Relaxed crystal structures

Sm2SiO4Se (Pbcm), relaxed in r2SCAN:
{"group": "Pbcm", "cell": {"a": 6.123, "b": 7.093, "c": 10.937}, "sites": [["Sm", "4c", 0.1079, 0.25, 0], ["Sm", "4d", 0.3705, 0.5332, 0.25], ["Si", "4c", 0.612, 0.25, 0], ["O", "8e", 0.2285, 0.573, 0.0323], ["O", "8e", 0.449, 0.2362, 0.6185], ["Se", "4d", 0.0773, 0.8842, 0.25]]}
